Relaxed point defects in BaLa2O4 (Fd-3m)

Each is one defect in a periodic cell, named by the atoms that it adds and removes. Nearby atoms may have rearranged, and its site needn't be the most stable one. Unless it was free, the lattice is the bulk crystal's, which may come from another functional.

Ba in place of one O atom (Ba9La16O31, charge -3, atomic moments summing to 0.4 μB), loosely relaxed in r2SCAN:
56
Lattice="0 0 10.494 0 -10.494 0 10.494 0 0" pbc="T T T"
La 5.121 -10.405 0.046
O 7.59 -10.289 0.044
La 7.742 -7.784 0.033
O 2.512 -5.066 0.029
La 2.635 -2.702 0.017
La 0.103 -5.378 0.052
O 0.183 -2.906 0.136
Ba 1.188 -9.306 1.2
Ba 6.542 -3.899 1.322
Ba 4.277 -6.775 1.371
O 7.965 -8.307 2.321
O 2.216 -2.736 2.416
O 5.605 -0.143 2.41
La 7.938 -0.114 2.439
O 0.093 -4.973 2.491
La 10.388 -2.636 2.564
O 8.023 -2.507 2.844
O 10.322 -0.244 2.788
La 2.457 -5.038 2.971
O 4.622 -4.279 3.084
La 5.707 -8.365 3.446
Ba 9.097 -6.591 3.915
Ba 3.966 -1.518 3.857
O 10.277 -2.384 5.031
O 7.974 -0.085 4.972
La 5.329 -5.247 5.115
La 10.447 -10.467 5.173
La 2.579 -7.921 5.229
O 2.754 -5.45 5.322
La 7.839 -2.546 5.267
O 2.384 -10.375 5.407
O 0.15 -8.072 5.447
O 7.82 -4.908 5.49
O 5.49 -2.752 5.55
O 4.919 -7.787 5.661
Ba 1.189 -3.888 6.615
Ba 6.614 -9.246 6.919
O 0.098 -10.387 7.616
O 2.293 -8.218 7.589
O 5.573 -4.992 7.574
O 7.718 -2.741 7.71
La 2.576 -0.092 7.806
La 10.434 -7.923 7.862
La 7.935 -5.203 7.872
La 5.249 -2.642 7.902
O 8.107 -7.584 8.064
O 10.382 -5.497 8.104
O 2.795 -2.511 8.059
O 4.944 -0.289 8.083
Ba 3.848 -6.505 8.559
Ba 9.196 -1.326 9.223
O 5.423 -8.104 9.9
O 10.227 -7.746 10.25
O 2.714 -0.257 10.221
O 8.157 -5.371 10.288
O 5.013 -2.401 10.309

Ba in place of one O atom (Ba9La16O31, charge -5, atomic moments summing to 0.4 μB), loosely relaxed in r2SCAN:
56
Lattice="0 0 10.494 0 -10.494 0 10.494 0 0" pbc="T T T"
La 5.143 -10.394 0.042
La 7.725 -7.806 0.065
La 0.107 -5.405 0.054
O 0.176 -2.892 0.056
O 7.605 -10.286 0.177
Ba 1.198 -9.273 1.235
Ba 4.181 -6.616 1.299
Ba 6.557 -3.881 1.358
O 7.919 -8.278 2.332
O 2.199 -2.67 2.346
O 5.53 -0.199 2.314
O 0.005 -4.875 2.438
La 10.374 -2.563 2.47
La 7.821 -0.046 2.697
O 10.263 -0.188 2.82
O 8.019 -2.472 2.875
La 2.348 -4.997 3.072
O 4.56 -4.203 3.084
La 5.536 -8.302 3.384
Ba 9.151 -6.625 3.884
Ba 4.001 -1.514 3.863
O 10.407 -2.493 4.978
La 5.304 -5.225 5.063
La 2.532 -7.883 5.182
O 8.227 -0.314 5.24
La 0.055 -0.068 5.206
La 7.943 -2.659 5.288
O 2.457 -10.371 5.413
O 2.748 -5.392 5.4
O 0.073 -8.171 5.51
O 7.862 -5.006 5.526
O 5.575 -2.739 5.53
O 4.857 -7.631 5.688
Ba 6.624 -9.296 6.717
Ba 1.191 -3.898 6.739
O 5.577 -4.963 7.543
O 2.258 -8.202 7.574
O 0.187 -10.451 7.675
O 7.77 -2.795 7.741
La 2.64 -0.055 7.804
La 10.404 -7.988 7.873
La 7.916 -5.256 7.894
La 5.297 -2.624 7.869
O 2.858 -2.464 8.014
O 8.066 -7.646 8.06
O 10.334 -5.564 8.108
O 5.013 -0.273 8.054
Ba 3.895 -6.546 8.458
Ba 9.15 -1.277 9.247
O 5.394 -8.075 9.958
O 2.455 -5.027 10.243
O 2.731 -0.255 10.207
O 10.194 -7.78 10.258
O 8.139 -5.387 10.302
O 5.04 -2.424 10.273
La 2.652 -2.703 10.473

La in place of one O atom (Ba8La17O31, charge +1, atomic moments summing to 1 μB), loosely relaxed in r2SCAN:
56
Lattice="0 0 10.494 0 -10.494 0 10.494 0 0" pbc="T T T"
La 5.116 -10.421 0.063
La 0.072 -5.378 0.059
O 7.566 -10.243 0.164
O 0.255 -2.928 0.163
La 3.86 -6.617 0.968
Ba 1.182 -9.311 1.175
Ba 6.545 -3.95 1.321
O 2.438 -2.834 2.448
O 7.659 -8.054 2.452
La 10.457 -2.589 2.548
La 7.903 -0.038 2.548
O 5.512 -10.299 2.557
O 0.196 -4.976 2.557
O 8.061 -2.431 2.762
O 10.276 -0.214 2.811
O 4.973 -5.538 2.902
La 5.46 -8.061 3.131
La 2.438 -5.037 3.121
Ba 9.194 -6.568 3.948
Ba 3.92 -1.301 3.948
O 10.322 -2.446 5.003
O 8.047 -0.172 5.001
La 7.905 -2.59 5.216
La 10.454 -0.041 5.232
La 2.511 -7.979 5.308
La 5.333 -5.159 5.274
O 2.403 -10.325 5.437
O 0.167 -8.09 5.436
O 5.025 -7.694 5.377
O 2.803 -5.467 5.37
O 7.705 -5.022 5.427
O 5.473 -2.784 5.425
Ba 6.629 -9.295 6.72
Ba 1.202 -3.868 6.72
O 2.278 -8.213 7.575
O 5.592 -4.897 7.599
O 7.754 -2.736 7.647
O 0.1 -10.388 7.672
La 10.392 -7.942 7.881
La 7.957 -5.174 7.904
La 5.318 -2.534 7.903
La 2.548 -0.1 7.883
O 8.011 -7.605 8.062
O 10.325 -5.516 8.126
O 2.887 -2.478 8.059
O 4.976 -0.161 8.131
Ba 3.954 -6.558 8.368
Ba 9.166 -1.33 9.287
O 5.325 -7.969 10.343
O 10.152 -7.764 10.266
O 8.127 -5.393 10.336
O 2.518 -5.169 10.31
O 5.104 -2.365 10.336
O 2.733 -0.338 10.269
La 7.766 -7.814 10.478
La 2.684 -2.73 10.473

La in place of one O atom (Ba8La17O31, charge +3), loosely relaxed in r2SCAN:
56
Lattice="0 0 10.494 0 -10.494 0 10.494 0 0" pbc="T T T"
La 7.867 -7.845 0.046
La 10.423 -5.226 0.048
La 2.604 -2.596 0.022
O 5.423 -8.065 0.094
La 5.222 -0.029 0.062
O 7.657 -10.266 0.197
O 0.185 -2.797 0.206
O 2.325 -4.982 0.365
La 3.835 -6.56 0.622
Ba 1.13 -9.332 1.193
Ba 6.55 -3.912 1.311
O 5.479 -10.265 2.541
O 7.646 -8.06 2.519
O 4.782 -5.69 2.515
O 0.109 -4.996 2.51
O 2.402 -2.738 2.495
La 10.411 -2.558 2.601
La 7.916 -0.058 2.582
O 8.032 -2.439 2.789
O 10.283 -0.195 2.848
La 2.346 -4.945 2.986
La 5.473 -8.068 3.097
Ba 9.186 -6.57 3.997
Ba 3.909 -1.246 3.994
O 8.137 -0.275 4.97
O 10.334 -2.478 5.055
O 2.818 -5.47 5.185
La 5.258 -5.124 5.221
La 7.913 -2.658 5.234
La 2.491 -7.894 5.333
La 0.024 -0.062 5.264
O 5.093 -7.73 5.387
O 7.609 -5.058 5.392
O 5.426 -2.81 5.415
O 2.423 -10.242 5.479
O 0.185 -8.071 5.487
Ba 6.849 -9.503 6.631
Ba 1.3 -3.943 6.714
O 5.442 -4.988 7.535
O 2.37 -8.049 7.647
O 0.112 -10.274 7.701
O 7.637 -2.753 7.651
La 10.439 -7.86 7.914
La 7.878 -5.183 7.876
La 5.222 -2.607 7.886
La 2.562 -0.028 7.915
O 7.893 -7.63 8.113
Ba 4.789 -7.362 8.057
O 10.233 -5.441 8.122
O 2.811 -2.392 8.109
O 5.009 -0.068 8.129
Ba 9.154 -1.328 9.21
O 10.243 -7.654 10.308
O 8.017 -5.407 10.309
O 5.05 -2.415 10.315
O 2.807 -0.198 10.314

La in place of one O atom (Ba8La17O31, charge +5), loosely relaxed in r2SCAN:
56
Lattice="0 0 10.494 0 -10.494 0 10.494 0 0" pbc="T T T"
La 8.046 -7.723 0.057
La 2.773 -2.44 0.054
O 7.935 -10.19 0.229
O 0.308 -2.562 0.232
O 4.947 -7.986 0.362
O 2.504 -5.555 0.361
Ba 0.265 -10.223 0.576
La 2.555 -7.942 0.612
Ba 6.748 -3.746 1.199
O 7.681 -7.968 2.425
O 2.524 -2.815 2.421
O 5.518 -10.215 2.468
O 0.283 -4.978 2.468
La 7.913 -10.457 2.76
La 5.387 -8.001 2.789
O 2.95 -7.549 2.78
La 2.495 -5.109 2.789
La 0.034 -2.582 2.763
O 8.127 -2.362 2.789
O 10.301 -0.193 2.962
Ba 9.305 -6.576 3.938
Ba 3.912 -1.189 3.936
O 5.104 -7.563 5.086
O 2.932 -5.391 5.086
O 10.341 -2.374 5.134
O 8.118 -0.15 5.132
La 7.897 -2.595 5.208
La 0.053 -10.441 5.332
La 2.667 -7.824 5.297
La 5.341 -5.152 5.328
O 7.711 -5.044 5.348
O 5.448 -2.781 5.346
O 2.488 -10.21 5.541
O 0.28 -8.005 5.539
Ba 6.66 -9.073 6.596
Ba 1.417 -3.835 6.596
O 5.588 -4.899 7.521
O 7.65 -2.839 7.581
O 2.509 -7.985 7.812
La 8.015 -5.193 7.786
La 5.296 -2.474 7.784
La 2.714 -10.41 7.89
O 0.286 -10.207 7.867
La 0.085 -7.78 7.888
O 10.407 -5.32 8.131
O 5.174 -0.081 8.132
O 8.118 -7.579 8.193
O 2.911 -2.371 8.191
Ba 4.166 -6.326 8.868
Ba 9.097 -1.405 8.898
O 8.191 -5.34 10.297
O 5.158 -2.302 10.295
O 2.874 -10.46 10.448
O 0.028 -7.622 10.446
La 5.439 -10.411 10.471
La 0.082 -5.064 10.472

La in place of one O atom (Ba8La17O31, charge -1), loosely relaxed in r2SCAN:
56
Lattice="0 0 10.494 0 -10.494 0 10.494 0 0" pbc="T T T"
La 5.087 -10.381 0.087
La 0.11 -5.406 0.086
O 7.559 -10.235 0.158
O 0.258 -2.934 0.161
La 3.811 -6.684 1.126
Ba 1.167 -9.326 1.18
Ba 6.54 -3.953 1.328
O 7.678 -8.067 2.432
O 2.425 -2.814 2.43
O 5.541 -10.373 2.551
O 0.124 -4.948 2.558
La 10.48 -2.608 2.554
La 7.88 -0.011 2.551
O 8.07 -2.421 2.778
O 10.277 -0.21 2.821
O 5.133 -5.367 2.964
La 5.373 -8.023 3.063
La 2.474 -5.119 3.063
Ba 9.168 -6.566 3.94
Ba 3.927 -1.326 3.94
O 10.324 -2.438 5.024
O 8.051 -0.168 5.021
La 7.896 -2.598 5.215
La 10.457 -0.035 5.232
La 2.53 -7.966 5.278
La 5.316 -5.179 5.277
O 2.4 -10.342 5.436
O 0.157 -8.09 5.434
O 5.015 -7.695 5.385
O 2.806 -5.479 5.385
O 7.733 -5.008 5.462
O 5.486 -2.76 5.461
Ba 6.6 -9.272 6.717
Ba 1.222 -3.894 6.712
O 2.275 -8.221 7.573
O 0.096 -10.394 7.677
O 5.619 -4.878 7.65
O 7.775 -2.715 7.663
La 10.392 -7.934 7.882
La 7.97 -5.164 7.917
La 5.327 -2.528 7.918
La 2.556 -0.105 7.88
O 8.019 -7.599 8.039
O 2.892 -2.478 8.039
O 10.331 -5.523 8.112
O 4.968 -0.166 8.111
Ba 3.945 -6.543 8.428
Ba 9.176 -1.32 9.307
O 5.307 -7.991 10.176
O 2.498 -5.186 10.182
O 10.142 -7.781 10.254
O 8.143 -5.397 10.331
O 5.096 -2.351 10.333
O 2.713 -0.345 10.255
La 7.71 -7.792 10.481
La 2.702 -2.781 10.479

La in place of one O atom (Ba8La17O31, charge -3, atomic moments summing to 0.8 μB), loosely relaxed in r2SCAN:
56
Lattice="0 0 10.494 0 -10.494 0 10.494 0 0" pbc="T T T"
O 5.386 -7.852 0.015
La 7.753 -7.796 0.004
La 2.723 -2.786 0
La 5.045 -10.327 0.107
La 0.149 -5.426 0.065
O 0.273 -2.904 0.132
O 7.549 -10.237 0.169
Ba 1.169 -9.324 1.134
La 3.594 -6.638 1.165
Ba 6.565 -3.944 1.299
O 10.44 -4.911 2.373
O 2.413 -2.828 2.445
O 5.545 -10.37 2.531
O 7.693 -8.092 2.46
La 10.479 -2.625 2.548
La 7.882 -0.017 2.572
O 8.052 -2.425 2.775
O 10.269 -0.228 2.836
La 5.377 -7.929 2.937
O 5.206 -5.345 2.944
La 2.349 -5.135 3.197
Ba 3.921 -1.317 3.923
Ba 9.231 -6.558 3.957
O 10.326 -2.483 5.036
O 8.051 -0.228 5.029
La 2.456 -7.874 5.172
La 7.905 -2.639 5.21
La 10.485 -0.072 5.238
O 5.037 -7.759 5.258
La 5.327 -5.21 5.268
O 2.403 -10.352 5.426
O 0.016 -8.217 5.499
O 7.756 -5.024 5.492
O 5.495 -2.748 5.465
O 3.007 -5.489 5.62
Ba 6.618 -9.264 6.621
Ba 1.262 -3.937 6.752
O 2.258 -8.195 7.426
O 0.123 -10.423 7.711
O 5.63 -4.865 7.708
O 7.789 -2.709 7.664
La 10.403 -7.956 7.883
La 7.957 -5.18 7.92
La 5.33 -2.525 7.914
La 2.585 -0.053 7.868
O 7.983 -7.625 8.04
O 2.94 -2.419 8.021
O 10.315 -5.56 8.085
O 5.001 -0.083 8.127
Ba 3.944 -6.627 8.454
Ba 9.171 -1.315 9.314
O 2.516 -5.113 10.038
O 10.094 -7.81 10.259
O 8.139 -5.395 10.313
O 5.127 -2.322 10.333
O 2.712 -0.408 10.267

La in place of one O atom (Ba8La17O31, charge +2, atomic moments summing to 0.6 μB), loosely relaxed in r2SCAN:
56
Lattice="0 0 10.494 0 -10.494 0 10.494 0 0" pbc="T T T"
La 10.476 -5.271 0.033
La 5.191 -10.481 0.086
La 7.889 -7.893 0.067
La 2.552 -2.547 0.052
O 7.62 -10.324 0.219
O 0.13 -2.833 0.218
O 5.481 -8.014 0.339
La 4.314 -6.027 0.261
O 2.37 -4.914 0.373
Ba 1.264 -9.187 1.191
Ba 6.668 -3.792 1.351
O 5.474 -10.274 2.534
O 7.663 -8.087 2.55
O 4.891 -5.53 2.543
O 0.122 -5.026 2.476
O 2.399 -2.77 2.508
La 10.452 -2.581 2.634
La 7.926 -0.039 2.611
O 10.309 -0.197 2.815
La 5.399 -7.989 2.916
La 2.422 -5.055 2.876
O 8.075 -2.427 2.884
Ba 9.165 -6.548 3.996
Ba 3.925 -1.286 3.988
O 8.144 -0.306 5.005
O 2.798 -5.497 5.149
O 10.323 -2.5 5.091
La 0.025 -0.071 5.246
La 2.468 -7.935 5.268
O 5.006 -7.713 5.313
La 5.217 -5.174 5.283
La 7.911 -2.682 5.293
O 2.42 -10.309 5.471
O 0.115 -8.099 5.464
O 7.578 -5.087 5.466
O 5.425 -2.827 5.472
Ba 6.79 -9.431 6.508
Ba 1.311 -3.983 6.694
O 2.279 -8.119 7.518
O 0.101 -10.304 7.688
O 5.334 -5.023 7.653
O 7.604 -2.805 7.718
La 10.428 -7.882 7.889
La 7.831 -5.237 7.934
La 5.201 -2.606 7.917
La 2.526 -0.044 7.895
O 7.869 -7.686 8.124
Ba 4.68 -7.52 8.078
O 10.2 -5.455 8.106
O 2.795 -2.409 8.116
O 5.006 -0.006 8.135
Ba 9.145 -1.325 9.211
O 10.217 -7.678 10.293
O 5.017 -2.427 10.346
O 2.792 -0.208 10.305
O 7.997 -5.451 10.355

La in place of one O atom (Ba8La17O31, charge +4, atomic moments summing to 0.3 μB), loosely relaxed in r2SCAN:
56
Lattice="0 0 10.494 0 -10.494 0 10.494 0 0" pbc="T T T"
La 8.049 -7.734 0.059
La 2.757 -2.438 0.059
O 7.939 -10.197 0.227
O 0.297 -2.556 0.226
O 4.916 -8.018 0.33
O 2.473 -5.583 0.327
Ba 0.261 -10.229 0.594
La 2.545 -7.951 0.613
Ba 6.73 -3.763 1.209
O 7.722 -8.007 2.428
O 2.484 -2.772 2.426
O 5.522 -10.189 2.46
O 0.304 -4.974 2.458
La 7.89 -10.461 2.766
La 5.408 -7.906 2.757
O 2.933 -7.564 2.774
La 2.587 -5.086 2.756
La 0.031 -2.603 2.765
O 8.127 -2.364 2.819
O 10.295 -0.199 2.969
Ba 9.306 -6.551 3.927
Ba 3.942 -1.187 3.926
O 5.101 -7.566 5.08
O 2.928 -5.395 5.079
O 10.343 -2.372 5.147
O 8.122 -0.151 5.146
La 7.897 -2.596 5.221
La 0.054 -10.44 5.324
La 2.675 -7.819 5.273
La 5.358 -5.134 5.293
O 7.745 -5.042 5.402
O 5.452 -2.747 5.402
O 2.49 -10.217 5.528
O 0.277 -8.003 5.528
Ba 6.648 -9.073 6.586
Ba 1.421 -3.846 6.587
O 5.598 -4.893 7.549
O 7.66 -2.833 7.596
O 2.506 -7.988 7.796
La 8.005 -5.196 7.805
La 5.298 -2.486 7.805
La 2.718 -10.411 7.874
O 0.288 -10.205 7.865
La 0.082 -7.776 7.875
O 10.413 -5.323 8.132
O 5.171 -0.078 8.134
O 8.116 -7.595 8.19
O 2.898 -2.373 8.189
Ba 4.166 -6.327 8.866
Ba 9.096 -1.401 8.907
O 8.208 -5.37 10.306
O 5.122 -2.285 10.306
O 2.851 -10.471 10.436
O 0.017 -7.643 10.435
La 5.426 -10.41 10.489
La 0.083 -5.071 10.488

La in place of one O atom (Ba8La17O31, charge -2, atomic moments summing to 0.4 μB), loosely relaxed in r2SCAN:
56
Lattice="0 0 10.494 0 -10.494 0 10.494 0 0" pbc="T T T"
La 7.668 -7.747 0.01
La 2.722 -2.79 0.002
La 5.082 -10.363 0.095
La 0.114 -5.398 0.067
O 0.279 -2.914 0.146
O 7.552 -10.216 0.163
La 3.881 -6.67 1.062
Ba 1.192 -9.266 1.218
Ba 6.537 -3.976 1.333
O 7.716 -8.096 2.434
O 2.423 -2.846 2.45
O 0.092 -4.926 2.472
La 0.005 -2.608 2.55
O 5.547 -10.375 2.559
La 7.89 -0.015 2.553
O 8.08 -2.426 2.777
O 10.288 -0.208 2.828
O 5.093 -5.375 2.994
La 5.401 -7.991 3.06
La 2.434 -5.213 3.078
Ba 9.244 -6.6 3.932
Ba 3.915 -1.322 3.937
O 10.331 -2.465 5.025
O 8.036 -0.181 5.031
La 2.446 -7.91 5.246
La 7.902 -2.606 5.202
La 5.324 -5.181 5.276
La 10.444 -0.054 5.25
O 2.38 -10.327 5.424
O 5.004 -7.704 5.36
O 0.032 -8.177 5.545
O 2.885 -5.439 5.465
O 7.762 -5.001 5.457
O 5.49 -2.749 5.457
Ba 6.593 -9.253 6.716
Ba 1.236 -3.891 6.722
O 2.244 -8.218 7.57
O 5.64 -4.873 7.645
O 0.106 -10.441 7.707
O 7.786 -2.705 7.66
La 10.37 -7.974 7.918
La 7.986 -5.161 7.897
La 5.34 -2.529 7.918
La 2.567 -0.089 7.88
O 2.908 -2.47 8.042
O 7.997 -7.59 8.061
O 10.342 -5.542 8.09
O 4.976 -0.175 8.1
Ba 3.916 -6.52 8.37
Ba 9.162 -1.323 9.334
O 5.268 -8.013 10.083
O 2.498 -5.178 10.146
O 10.11 -7.772 10.291
O 8.169 -5.348 10.304
O 5.113 -2.345 10.336
O 2.716 -0.347 10.266

La in place of one O atom (Ba8La17O31, charge -4, atomic moments summing to 1.2 μB), loosely relaxed in r2SCAN:
56
Lattice="0 0 10.494 0 -10.494 0 10.494 0 0" pbc="T T T"
La 5.095 -10.377 0.063
La 0.155 -5.449 0.109
O 2.635 -5.083 0.074
O 7.59 -10.234 0.152
O 0.242 -2.924 0.155
Ba 1.141 -9.336 1.116
La 3.856 -6.919 1.187
Ba 6.557 -3.924 1.292
O 7.781 -8.056 2.285
O 5.601 -0.077 2.356
O 0.1 -4.931 2.504
O 2.383 -2.772 2.464
La 7.867 -10.455 2.612
La 10.451 -2.603 2.563
O 8.057 -2.431 2.775
O 5.125 -5.245 2.92
La 2.557 -5.094 2.906
O 10.27 -0.211 2.854
La 5.474 -8.111 3.217
Ba 9.156 -6.615 3.935
Ba 3.949 -1.245 3.946
O 10.276 -2.463 5.02
O 8.073 -0.263 5.118
La 2.591 -8.002 5.184
O 2.709 -5.392 5.212
La 7.849 -2.616 5.204
La 5.293 -5.223 5.277
La 10.443 -0.037 5.254
O 0.119 -8.113 5.442
O 2.306 -10.486 5.514
O 7.781 -4.991 5.483
O 5.455 -2.761 5.488
O 4.771 -7.436 5.826
Ba 1.235 -3.867 6.616
Ba 6.559 -9.186 6.654
O 2.268 -8.243 7.483
O 0.101 -10.379 7.732
O 5.627 -4.885 7.703
O 7.774 -2.721 7.686
La 10.436 -7.911 7.866
La 7.98 -5.159 7.903
La 5.311 -2.549 7.903
La 2.573 -0.08 7.879
O 8.073 -7.549 7.981
O 2.865 -2.519 8.049
O 10.42 -5.484 8.122
O 4.961 -0.203 8.06
Ba 3.87 -6.568 8.461
Ba 9.162 -1.309 9.311
O 5.359 -8.008 10.033
O 10.094 -7.78 10.24
O 8.179 -5.353 10.315
O 5.09 -2.381 10.307
O 2.695 -0.38 10.259
La 7.708 -7.774 10.448
La 2.684 -2.726 10.49

La in place of one Ba atom (Ba15La33O64, charge +1), relaxed in r2SCAN:
112
Lattice="10.494 -10.494 0 10.494 0 10.494 0 -10.494 10.494" pbc="T T T"
La 7.872 -7.884 0.016
La 2.607 -2.619 0.015
O 7.674 -8.063 2.431
O 2.428 -2.817 2.43
La 7.871 -10.478 2.61
La 5.245 -7.868 2.626
La 2.625 -5.246 2.627
La 0.013 -2.621 2.611
O 10.446 -10.541 2.671
O 5.053 -5.439 2.812
Ba 9.178 -6.555 3.938
Ba 3.937 -1.315 3.938
O 10.306 -12.898 5.03
O 8.088 -10.679 5.029
O 5.053 -7.682 5.055
O 2.81 -5.439 5.055
La 7.872 -13.112 5.244
La 10.507 -10.479 5.244
La 2.625 -7.867 5.248
La 13.1 -7.886 5.243
La 5.247 -5.245 5.249
La 7.868 -2.624 5.249
O 12.923 -10.301 5.441
O 10.685 -8.064 5.441
O 7.675 -5.052 5.441
O 5.439 -2.817 5.441
Ba 11.795 -14.428 6.56
Ba 6.557 -9.191 6.559
O 10.681 -10.305 7.649
O 12.927 -8.059 7.647
O 7.675 -13.31 7.678
O 2.429 -8.063 7.677
O 5.44 -5.052 7.677
O 7.675 -2.817 7.677
La 7.873 -15.745 7.875
La 5.24 -13.113 7.876
La 2.609 -10.477 7.874
La 13.119 -10.495 7.87
La 0.014 -7.884 7.874
La 10.49 -7.868 7.87
La 7.868 -5.245 7.87
La 5.247 -2.624 7.87
O 10.306 -15.958 8.09
O 13.304 -12.923 8.065
O 5.028 -10.679 8.09
O 15.547 -10.68 8.064
O 8.062 -7.682 8.064
O 10.305 -5.439 8.065
Ba 9.182 -11.804 9.184
Ba 3.936 -6.555 9.179
Ba 14.425 -6.56 9.183
Ba 9.178 -1.313 9.18
O 8.088 -15.958 10.309
O 5.027 -12.897 10.31
O 15.547 -12.923 10.308
O 13.308 -10.685 10.302
O 10.3 -7.678 10.303
O 8.062 -5.441 10.308
O 10.445 -18.316 10.448
O 2.67 -10.541 10.447
La 10.507 -15.743 10.509
La 13.118 -13.117 10.492
La 5.242 -10.479 10.509
La 15.739 -10.495 10.492
La 7.868 -7.87 10.492
La 10.49 -5.247 10.493
O 12.922 -15.547 10.687
O 10.68 -13.339 10.682
O 7.647 -10.307 10.683
O 18.169 -10.3 10.688
O 5.438 -8.064 10.687
O 15.961 -8.057 10.682
O 12.928 -5.024 10.683
O 10.685 -2.817 10.689
La 11.805 -19.676 11.806
Ba 6.557 -14.428 11.797
Ba 17.052 -14.427 11.817
Ba 11.805 -9.181 11.808
O 10.685 -15.547 12.924
O 12.927 -13.341 12.929
O 5.439 -10.3 12.924
O 15.961 -10.305 12.93
O 7.645 -8.059 12.929
O 10.681 -5.025 12.93
La 13.1 -15.744 13.102
La 10.49 -13.117 13.12
La 7.869 -10.496 13.121
La 5.242 -7.885 13.102
O 13.163 -18.318 13.165
O 15.52 -15.96 13.303
O 8.062 -12.923 13.306
O 18.582 -12.896 13.306
O 10.3 -10.686 13.311
O 13.309 -7.676 13.312
Ba 14.425 -11.805 14.427
Ba 9.18 -6.561 14.428
O 15.52 -18.179 15.522
O 13.3 -15.959 15.522
O 10.306 -12.923 15.549
O 8.063 -10.68 15.549
La 15.734 -15.745 15.737
La 10.491 -10.495 15.742
O 18.169 -15.548 15.934
O 15.93 -13.31 15.934
O 12.929 -10.305 15.964
O 10.681 -8.057 15.964
Ba 17.053 -19.664 17.054
Ba 11.816 -14.427 17.055
O 15.931 -15.548 18.172
O 10.687 -10.299 18.171
O 18.583 -18.177 18.586
O 13.302 -12.896 18.585

Ba in place of one La atom (Ba17La31O64, charge -1), relaxed in r2SCAN:
112
Lattice="10.494 -10.494 0 10.494 0 10.494 0 -10.494 10.494" pbc="T T T"
O 7.68 -8.061 2.432
O 2.434 -2.815 2.432
La 10.492 -13.119 2.63
La 7.871 -10.497 2.63
La 5.257 -7.865 2.627
La 2.629 -5.238 2.627
O 10.297 -10.693 2.803
O 5.06 -5.435 2.818
Ba 9.201 -6.559 3.935
Ba 3.936 -1.293 3.935
O 10.335 -12.904 5.044
O 8.085 -10.654 5.045
O 5.061 -7.675 5.059
O 2.82 -5.434 5.059
La 10.496 -10.493 5.247
La 13.108 -7.882 5.226
La 5.249 -5.246 5.247
La 7.885 -13.104 5.27
La 2.63 -7.865 5.255
O 12.907 -10.332 5.449
O 10.657 -8.082 5.449
O 7.678 -5.058 5.435
O 5.437 -2.817 5.435
Ba 11.79 -14.428 6.56
Ba 6.56 -9.199 6.559
O 7.708 -13.281 7.707
O 10.695 -10.295 7.691
O 2.434 -8.061 7.678
O 12.924 -8.064 7.68
O 5.438 -5.058 7.676
O 7.675 -2.82 7.673
La 10.492 -18.358 7.869
La 7.885 -15.718 7.882
La 5.271 -13.105 7.882
La 2.631 -10.497 7.869
La 13.12 -10.49 7.863
La 10.498 -7.871 7.864
La 7.869 -5.254 7.866
La 5.241 -2.627 7.866
O 10.335 -15.943 8.084
O 13.312 -12.926 8.062
O 5.045 -10.655 8.083
O 15.553 -10.698 8.067
O 8.062 -7.678 8.062
O 10.292 -5.437 8.067
Ba 9.2 -11.789 9.199
Ba 3.936 -6.558 9.2
Ba 14.432 -6.556 9.203
Ba 9.18 -1.315 9.179
O 10.296 -18.185 10.295
O 8.085 -15.943 10.333
O 5.046 -12.904 10.333
O 15.554 -12.92 10.29
O 2.805 -10.692 10.294
O 13.312 -10.683 10.304
O 10.305 -7.676 10.304
O 8.069 -5.435 10.29
La 7.871 -18.357 10.49
La 10.496 -15.741 10.494
La 2.631 -13.118 10.491
La 13.121 -13.123 10.498
La 5.248 -10.493 10.493
La 15.743 -10.493 10.494
La 7.865 -7.868 10.498
La 10.496 -5.246 10.493
O 12.907 -15.538 10.656
O 10.695 -13.297 10.693
O 7.692 -10.294 10.693
O 18.172 -10.304 10.684
O 5.45 -8.082 10.655
O 15.932 -8.066 10.698
O 12.923 -5.057 10.698
O 10.686 -2.817 10.683
Ba 11.791 -19.692 11.79
Ba 6.56 -14.428 11.788
Ba 17.054 -14.429 11.784
Ba 11.811 -9.177 11.81
O 10.658 -15.538 12.905
O 12.925 -13.308 12.924
O 5.451 -10.332 12.905
O 15.932 -10.289 12.921
O 7.681 -8.064 12.924
O 10.7 -5.058 12.92
O 15.493 -15.991 13.085
La 13.108 -15.762 13.106
La 10.499 -13.124 13.119
La 7.865 -10.49 13.119
La 5.226 -7.881 13.106
O 13.283 -18.2 13.282
O 8.063 -12.926 13.309
O 18.56 -12.923 13.309
O 10.306 -10.683 13.311
O 13.316 -7.673 13.315
Ba 14.432 -11.783 14.431
Ba 9.206 -6.557 14.43
O 15.492 -18.396 15.491
O 13.088 -15.991 15.491
O 10.291 -12.921 15.552
O 8.068 -10.698 15.552
Ba 15.744 -15.74 15.741
La 7.868 -13.121 15.732
La 10.495 -10.493 15.74
O 12.923 -10.288 15.93
O 10.701 -8.066 15.929
O 18.401 -15.489 15.992
O 15.995 -13.084 15.992
Ba 17.053 -19.697 17.052
Ba 11.785 -14.43 17.052
O 10.685 -10.304 18.17
O 15.995 -15.489 18.397
O 18.561 -18.172 18.559
O 13.31 -12.923 18.559
